Relaxed surfaces of K2YCsNb2O8 (P3m1)

Miller indices refer to the conventional cell with roughly a = 6.2 Å, c = 7.9 Å. A slab's termination, or an adsorbate's site, needn't be the most stable one. Unless it was free, the lattice is the bulk crystal's, which may come from another functional.

A (0001) slab (4 Cs, 8 K, 8 Nb, 32 O and 4 Y atoms), relaxed in r2SCAN with the first 26 atoms held:
56
Lattice="6.2051 0 0 0 10.7476 0 0 0 32.1655" pbc="T T F"
O 0 1.81 13.6
O 1.535 4.469 13.6
O 4.67 4.469 13.6
O 3.103 7.184 13.6
O 1.567 9.843 13.6
O 4.638 9.843 13.6
K 3.103 1.791 13.724
K 0 7.165 13.724
Nb 0 3.583 14.221
Nb 3.103 8.956 14.221
O 0 3.583 15.997
O 3.103 8.956 15.997
K 0 0 16.083
K 3.103 5.374 16.083
O 3.103 1.791 16.294
O 0 7.165 16.294
Nb 3.103 1.791 18.092
Nb 0 7.165 18.092
Cs 0 3.583 18.69
Cs 3.103 8.956 18.69
O 1.592 0.919 18.776
O 4.613 0.919 18.776
O 3.103 3.536 18.776
O 1.511 6.293 18.776
O 4.694 6.293 18.776
O 0 8.91 18.776
O 3.103 1.692 8.494
O 0 7.7 8.613
K 0 10.41 8.725
Cs 0 3.573 10.059
Nb 3.103 1.645 10.271
Nb 0 7.158 10.328
Cs 3.103 8.748 10.292
O 1.55 0.719 10.796
O 4.655 0.719 10.796
O 1.516 6.194 10.849
O 4.689 6.194 10.849
O 3.103 3.346 11.053
O 0 8.782 11.219
Y 3.103 5.312 12.226
Y 0 10.737 12.321
Y 3.103 5.362 20.084
Y 0 0.028 20.209
O 3.103 7.197 21.35
O 0 1.913 21.466
O 1.544 4.569 21.528
O 4.661 4.569 21.528
K 0 7.299 21.462
O 1.583 9.823 21.499
O 4.622 9.823 21.499
K 3.103 1.682 21.595
Nb 0 3.679 22.147
Nb 3.103 8.897 22.126
K 3.103 5.666 23.72
O 0 3.808 23.907
O 3.103 8.495 23.852

A (11-20) slab (4 Cs, 8 K, 8 Nb, 32 O and 4 Y atoms), relaxed in r2SCAN with the first 24 atoms held:
56
Lattice="7.8928 0 0 0 10.7476 0 0 0 28.7583" pbc="T T F"
Cs 2.502 1.791 12.828
Nb 5.925 1.791 12.828
O 7.701 1.791 12.828
O 5.304 3.564 12.828
Y 3.935 5.374 12.828
K 7.787 5.374 12.828
O 2.587 7.212 12.828
O 0.106 8.956 12.828
Nb 1.903 8.956 12.828
K 5.428 8.956 12.828
O 2.587 9.829 14.339
O 5.304 0.905 14.363
O 2.587 4.455 14.42
O 5.304 6.279 14.395
Y 3.935 0 15.93
K 7.787 0 15.93
O 2.587 1.838 15.93
O 0.106 3.583 15.93
Nb 1.903 3.583 15.93
K 5.428 3.583 15.93
Cs 2.502 7.165 15.93
Nb 5.925 7.165 15.93
O 7.701 7.165 15.93
O 5.304 8.938 15.93
Cs 1.347 6.63 7.928
O 6.24 6.811 8.398
O 3.34 4.455 8.46
O 3.615 8.476 8.964
K 5.917 4.28 9.163
O 0.588 3.793 9.257
O 2.801 1.61 9.535
Nb 2.347 3.496 9.62
Nb 5.174 7.609 9.608
Y 3.955 10.538 9.891
O 5.887 9.249 10.141
K 0.039 0.145 10.484
O 5.064 6.499 11.136
O 5.311 0.902 11.3
O 2.693 4.24 11.32
O 2.524 9.926 11.349
O 2.524 4.552 17.409
O 2.693 9.613 17.438
O 5.311 6.276 17.458
O 5.064 1.126 17.622
K 0.039 5.519 18.274
O 5.887 3.875 18.618
Y 3.955 5.164 18.867
Nb 2.347 8.87 19.138
Nb 5.174 2.235 19.15
O 2.801 6.984 19.223
O 0.588 9.166 19.501
K 5.917 9.653 19.595
O 3.615 3.102 19.794
O 3.34 9.829 20.298
O 6.24 1.437 20.36
Cs 1.347 1.256 20.83

A (0001) slab (2 Cs, 4 K, 4 Nb, 16 O and 2 Y atoms), relaxed in r2SCAN with the first 13 atoms held:
28
Lattice="6.2051 0 0 -3.1026 5.3738 0 0 0 31.954" pbc="T T F"
O 0 1.81 13.389
O -1.535 4.469 13.389
O 1.535 4.469 13.389
K 3.103 1.791 13.512
Nb 0 3.583 14.009
O 0 3.583 15.785
K 0 0 15.871
O 3.103 1.791 16.083
Nb 3.103 1.791 17.88
Cs 0 3.583 18.479
O 1.592 0.919 18.564
O 4.613 0.919 18.564
O 3.103 3.536 18.564
O 3.103 1.791 8.299
Cs 0 3.583 8.975
Nb 3.103 1.791 10.087
O 1.592 0.919 10.738
O 4.613 0.919 10.738
O 3.103 3.535 10.738
Y 0 0 11.927
Y 0 0 19.801
K 3.103 1.791 21.096
O 0 1.793 21.335
O -1.55 4.477 21.335
O 1.55 4.477 21.335
Nb 0 3.583 21.929
K 0 0 23.389
O 0 3.583 23.711

A (01-11) slab (3 Cs, 6 K, 6 Nb, 24 O and 3 Y atoms), relaxed in r2SCAN with the first 19 atoms held:
42
Lattice="6.2051 0 0 -3.1026 9.5485 0 0 0 29.6072" pbc="T T F"
O 0 9.415 12.533
K 3.103 9.527 12.479
K 3.103 2.937 12.632
Cs 0 6.1 12.645
O 3.103 6.197 12.636
O 0 3.874 14.161
Nb 3.103 6.613 14.463
O 1.535 1.394 14.777
O 4.67 1.394 14.777
O -1.592 7.67 14.799
O 1.592 7.67 14.799
Y 0 9.302 14.799
Nb 0 2.406 15.161
O 3.103 5.128 15.474
K 3.103 3.003 16.921
O 0 2.891 16.975
K 0 5.961 17.074
Cs 3.103 9.125 17.087
O 0 9.221 17.078
Cs 3.103 3.148 7.878
O 0 2.982 8.199
K 0 0.463 9.091
O 3.103 0.885 9.673
Nb 0 3.76 9.847
O 1.578 4.802 10.021
O 4.627 4.802 10.021
O -1.596 8.03 10.353
O 1.596 8.03 10.353
Y 3.103 6.326 10.531
Nb 0 8.965 10.719
O 0 2.352 10.99
O 3.103 6.577 18.055
Nb 3.103 0.204 18.906
O 1.585 1.265 19.122
O 4.62 1.265 19.122
Y 0 2.812 19.169
O 1.505 4.394 19.317
O 4.7 4.394 19.317
Nb 3.103 5.432 19.475
O 0 8.284 19.902
O 3.103 6.258 21.057
K 0 6.202 21.231

A (01-12) slab (4 Cs, 8 K, 8 Nb, 32 O and 4 Y atoms), relaxed in r2SCAN with the first 27 atoms held:
56
Lattice="6.2051 0 0 0 13.3344 0 0 0 31.0533" pbc="T T F"
O 0 5.661 12.501
O 3.103 7.281 13.321
Cs 3.103 11.587 13.51
O 0 11.675 13.469
O 1.535 3.529 13.907
O 4.67 3.529 13.907
Nb 0 4.61 13.932
Y 3.103 1.989 14.475
K 0 8.6 14.552
O 1.511 0.45 15.018
O 4.694 0.45 15.018
Nb 0 12.677 15.053
K 3.103 5.76 15.393
O 0 5.672 15.481
O 3.103 9.993 15.681
O 0 11.613 16.502
O 3.103 2.672 16.65
Cs 0 2.584 16.691
O 1.567 7.86 17.088
O 4.638 7.86 17.088
Nb 3.103 8.941 17.113
Y 0 6.32 17.656
K 3.103 12.931 17.732
Nb 3.103 3.673 18.234
O 1.592 4.781 18.199
O 4.613 4.781 18.199
K 0 10.091 18.574
K 0 0.432 8.865
O 3.103 1.141 9.158
Cs 0 7.124 10.09
O 3.103 7.081 10.47
O 1.488 12.499 10.643
O 4.717 12.499 10.643
Nb 3.103 0.154 10.66
Y 0 10.948 11.498
O 1.53 9.37 11.654
O 4.675 9.37 11.654
Nb 3.103 8.296 11.824
K 3.103 4.865 12.04
O 3.103 1.263 12.157
K 0 1.387 12.619
O 0 0.503 18.405
O 3.103 10.095 18.564
O 3.103 2.53 19.594
O 0 7.403 19.558
Nb 0 13.194 20.129
O 1.588 12.159 20.334
O 4.617 12.159 20.334
Y 3.103 10.568 20.689
Nb 0 8.142 21.267
O 0 1.145 21.366
O 1.567 9.162 21.398
O 4.638 9.162 21.398
K 3.103 1 21.555
Cs 3.103 6.378 22.124
O 0 6.823 22.475
